Relaxed structures: I41/amd Sn(110) on Fm-3m VN(100)

5 cells of Sn(110) on 8 of VN(100), with [1-10] along [010]; the film is strained by +3.0% and −0.7% in the plane and −0.5% along its normal. The learned potential PET-MAD placed the film on the substrate, for up to three pairs of terminations. DFT then relaxed up to 6 Å on each side of the interface, with the rest of the substrate held and the rest of the film rigid, and the same atoms of each slab alone.

The interface (N48Sn30V48), relaxed in r2SCAN+rVV10:
126
Lattice="-5.7975 5.7975 0 -2.8987 -8.6962 0 0 0 38.4" pbc="T T F"
N -5.793 -5.794 7.632
N -2.894 -5.794 7.632
N -8.692 -2.896 7.632
N -5.793 -2.896 7.632
N -2.894 -2.896 7.632
N -5.793 0.003 7.632
N -2.894 0.003 7.632
N -5.793 2.902 7.632
V -4.348 -7.246 7.88
V -7.246 -4.347 7.88
V -4.348 -4.347 7.88
V -1.449 -4.347 7.88
V -7.246 -1.448 7.88
V -4.348 -1.448 7.88
V -1.449 -1.448 7.88
V -4.348 1.45 7.88
V -2.897 -5.801 9.682
V -5.795 -2.903 9.682
V -2.897 -2.903 9.682
V -5.795 -0.004 9.682
V -2.897 -0.004 9.682
V -5.795 2.895 9.682
V -2.897 2.895 9.682
V -5.795 5.794 9.682
N -4.344 -7.249 9.793
N -7.243 -4.351 9.793
N -4.344 -4.351 9.793
N -7.243 -1.452 9.793
N -4.344 -1.452 9.793
N -1.445 -1.452 9.793
N -7.243 1.447 9.793
N -4.344 1.447 9.793
N -2.899 -5.798 11.828
V -4.348 -4.348 11.828
V -1.449 -4.348 11.828
N -5.797 -2.899 11.828
N -2.899 -2.899 11.828
V -7.247 -1.449 11.828
V -4.348 -1.449 11.828
V -1.449 -1.449 11.828
N -5.797 0 11.828
N -2.899 0 11.828
N 0 0 11.828
V -4.348 1.449 11.828
V -1.449 1.449 11.828
N -5.798 2.899 11.828
N -2.899 2.899 11.828
V -4.348 4.348 11.828
V -2.883 -5.725 13.81
N -4.41 -4.398 13.842
N -7.282 -4.246 13.827
V -2.957 -2.977 13.812
V -5.735 -2.863 13.849
N -1.423 -1.572 13.841
N -4.295 -1.422 13.839
V -5.812 -0.052 13.822
V -2.682 -0.018 13.824
V -0.195 0.014 13.8
V -5.619 2.857 13.796
V -3.115 2.899 13.816
N -4.363 -7.143 13.869
N -7.267 -1.474 13.859
N -4.321 1.336 13.881
N -7.217 1.469 13.873
N -2.856 -5.883 15.886
N -5.743 -5.764 15.865
V -4.165 -4.376 15.89
N -5.781 -3.004 15.873
N -8.666 -2.868 15.871
N -2.929 -2.805 15.865
V -4.526 -1.451 15.887
V -1.406 -1.432 15.903
N -2.933 -0.035 15.878
N -5.812 0.102 15.899
N -5.826 2.854 15.874
V -4.393 4.283 15.874
V -1.579 -4.305 16
V -7.099 -1.471 15.98
V -1.498 1.404 15.96
V -4.291 1.503 15.982
V -2.817 -2.959 17.805
V -5.868 -2.839 17.823
V -5.864 -0.028 17.797
V -0.156 0.026 17.792
V -2.861 0.109 17.829
V -2.863 2.802 17.783
V -2.744 -5.759 17.872
N -4.306 -4.35 17.896
N -4.384 -1.451 17.914
N -1.442 -1.459 17.936
V -5.707 2.768 17.869
N -4.368 4.314 17.878
N -4.302 -7.184 18.002
N -7.267 -1.5 18.041
N -4.331 1.396 18.065
N -7.196 1.465 18.075
Sn -3.788 -1.864 20.43
Sn -6.227 -3.877 20.643
Sn -2.495 -5.832 20.741
Sn -5.624 2.673 20.714
Sn -1.723 0.512 20.76
Sn -5.588 -0.043 22.148
Sn -3.906 -4.149 22.641
Sn -7.851 -2.407 22.64
Sn -3.27 2.254 22.59
Sn -1.509 -1.834 22.702
Sn -3.472 -6.481 24.739
Sn -5.239 -2.343 24.677
Sn -2.95 -0.098 24.719
Sn -6.973 1.562 24.694
Sn -4.687 3.91 24.741
Sn -5.297 -5.082 26.713
Sn -2.978 -2.763 26.713
Sn -7.036 -1.024 26.713
Sn -0.659 -0.444 26.713
Sn -4.717 1.295 26.713
Sn -4.439 -7.121 28.819
Sn -2.12 -4.802 28.819
Sn -6.178 -3.063 28.819
Sn -3.859 -0.744 28.819
Sn -5.598 3.314 28.819
Sn -4.145 -3.931 30.804
Sn -8.204 -2.192 30.804
Sn -1.826 -1.612 30.804
Sn -5.885 0.127 30.804
Sn -3.566 2.446 30.804

The strained slab of I41/amd Sn(110) alone (Sn30), relaxed in r2SCAN+rVV10:
30
Lattice="-5.7975 5.7975 0 -2.8987 -8.6962 0 0 0 24" pbc="T T F"
Sn -5.934 -4.15 6.896
Sn -3.614 -1.831 6.894
Sn -7.673 -0.093 6.896
Sn -1.295 0.489 6.895
Sn -5.352 2.228 6.895
Sn -3.456 -4.251 8.796
Sn -7.515 -2.513 8.797
Sn -1.137 -1.932 8.795
Sn -5.195 -0.194 8.795
Sn -2.876 2.125 8.797
Sn -3.046 -6.627 11
Sn -4.785 -2.568 11
Sn -2.466 -0.251 11.001
Sn -6.524 1.49 11
Sn -4.205 3.807 11.001
Sn -4.844 -5.248 12.993
Sn -2.525 -2.929 12.993
Sn -6.584 -1.19 12.993
Sn -0.206 -0.61 12.993
Sn -4.265 1.129 12.993
Sn -3.986 -7.287 15.098
Sn -1.667 -4.968 15.098
Sn -5.725 -3.229 15.098
Sn -3.406 -0.91 15.098
Sn -5.146 3.148 15.098
Sn -3.693 -4.097 17.084
Sn -7.751 -2.358 17.084
Sn -1.374 -1.778 17.084
Sn -5.432 -0.039 17.084
Sn -3.113 2.28 17.084
